Relaxed point defects in Pd17Se15 (Pm-3m)

Each is one defect in a periodic cell, named by the atoms that it adds and removes. Nearby atoms may have rearranged, and its site needn't be the most stable one. Unless it was free, the lattice is the bulk crystal's, which may come from another functional.

One Pd vacancy (Pd33Se30), relaxed in r2SCAN:
63
Lattice="10.6952 0 0 0 10.6952 0 0 0 10.6952" pbc="T T T"
Se 2.54 0 0
Se 8.155 0 0
Se 0 2.54 0
Se 3.523 3.523 0
Se 7.172 3.523 0
Pd 5.348 5.348 0
Se 3.523 7.172 0
Se 7.172 7.172 0
Se 0 8.155 0
Pd 3.759 1.561 1.561
Pd 6.936 1.561 1.561
Pd 1.561 3.759 1.561
Pd 9.134 3.759 1.561
Pd 1.561 6.936 1.561
Pd 9.134 6.936 1.561
Pd 3.759 9.134 1.561
Pd 6.936 9.134 1.561
Se 0 0 2.54
Pd 5.348 5.348 2.783
Se 5.348 2.884 2.884
Se 2.884 5.348 2.884
Se 7.811 5.348 2.884
Se 5.348 7.811 2.884
Se 3.523 0 3.523
Se 7.172 0 3.523
Se 0 3.523 3.523
Se 0 7.172 3.523
Pd 1.561 1.561 3.759
Pd 9.134 1.561 3.759
Pd 1.561 9.134 3.759
Pd 9.134 9.134 3.759
Pd 5.348 0 5.348
Pd 5.348 2.783 5.348
Se 2.884 2.884 5.348
Se 7.811 2.884 5.348
Pd 0 5.348 5.348
Pd 2.783 5.348 5.348
Pd 7.912 5.348 5.348
Se 2.884 7.811 5.348
Se 7.811 7.811 5.348
Pd 5.348 7.912 5.348
Pd 1.561 1.561 6.936
Pd 9.134 1.561 6.936
Pd 1.561 9.134 6.936
Pd 9.134 9.134 6.936
Se 3.523 0 7.172
Se 7.172 0 7.172
Se 0 3.523 7.172
Se 0 7.172 7.172
Se 5.348 2.884 7.811
Se 2.884 5.348 7.811
Se 7.811 5.348 7.811
Se 5.348 7.811 7.811
Pd 5.348 5.348 7.912
Se 0 0 8.155
Pd 3.759 1.561 9.134
Pd 6.936 1.561 9.134
Pd 1.561 3.759 9.134
Pd 9.134 3.759 9.134
Pd 1.561 6.936 9.134
Pd 9.134 6.936 9.134
Pd 3.759 9.134 9.134
Pd 6.936 9.134 9.134

One Se vacancy (Pd34Se29), relaxed in r2SCAN:
63
Lattice="10.6952 0 0 0 10.6952 0 0 0 10.6952" pbc="T T T"
Se 2.62 0.018 0.017
Se 3.562 3.499 0.043
Se 3.536 7.138 0.012
Se 7.15 7.16 0.03
Se 0.032 8.076 0.01
Pd 5.348 5.315 0.059
Se 6.97 3.346 0.252
Pd 3.877 1.64 1.64
Pd 1.569 3.705 1.581
Pd 9.086 3.679 1.57
Pd 1.609 6.923 1.621
Pd 9.09 6.942 1.605
Pd 3.752 9.106 1.587
Pd 6.959 9.159 1.599
Se 10.692 10.677 2.532
Pd 6.283 2.689 2.689
Pd 5.375 5.313 2.838
Se 2.926 5.274 2.882
Se 7.789 5.293 2.915
Se 5.363 7.821 2.887
Se 6.97 0.252 3.346
Se 3.562 0.043 3.499
Se 10.682 3.529 3.529
Se 10.668 7.191 3.534
Pd 1.569 1.581 3.705
Pd 9.086 1.57 3.679
Pd 1.601 9.107 3.694
Pd 9.058 9.191 3.692
Pd 5.348 0.059 5.315
Pd 5.375 2.838 5.313
Se 2.926 2.882 5.274
Se 7.789 2.915 5.293
Pd 2.779 5.328 5.328
Pd 10.686 5.35 5.35
Se 2.882 7.8 5.321
Se 7.8 7.852 5.319
Pd 5.343 7.959 5.336
Pd 7.908 5.373 5.373
Pd 1.609 1.621 6.923
Pd 9.09 1.605 6.942
Pd 9.118 9.141 6.92
Pd 1.608 9.089 6.954
Se 3.536 0.012 7.138
Se 7.15 0.03 7.16
Se 10.668 3.534 7.191
Se 10.676 7.164 7.164
Se 5.363 2.888 7.821
Se 2.882 5.321 7.8
Se 5.339 7.792 7.792
Se 7.8 5.319 7.852
Pd 5.343 5.336 7.959
Se 0.032 0.01 8.076
Pd 7.043 9.012 9.012
Pd 3.752 1.587 9.106
Pd 1.601 3.694 9.107
Pd 9.118 6.92 9.141
Pd 1.608 6.954 9.089
Pd 3.728 9.106 9.106
Pd 6.959 1.599 9.159
Pd 9.058 3.692 9.191
Pd 0.003 10.645 10.645
Se 8.117 10.578 10.578
Se 10.692 2.532 10.677
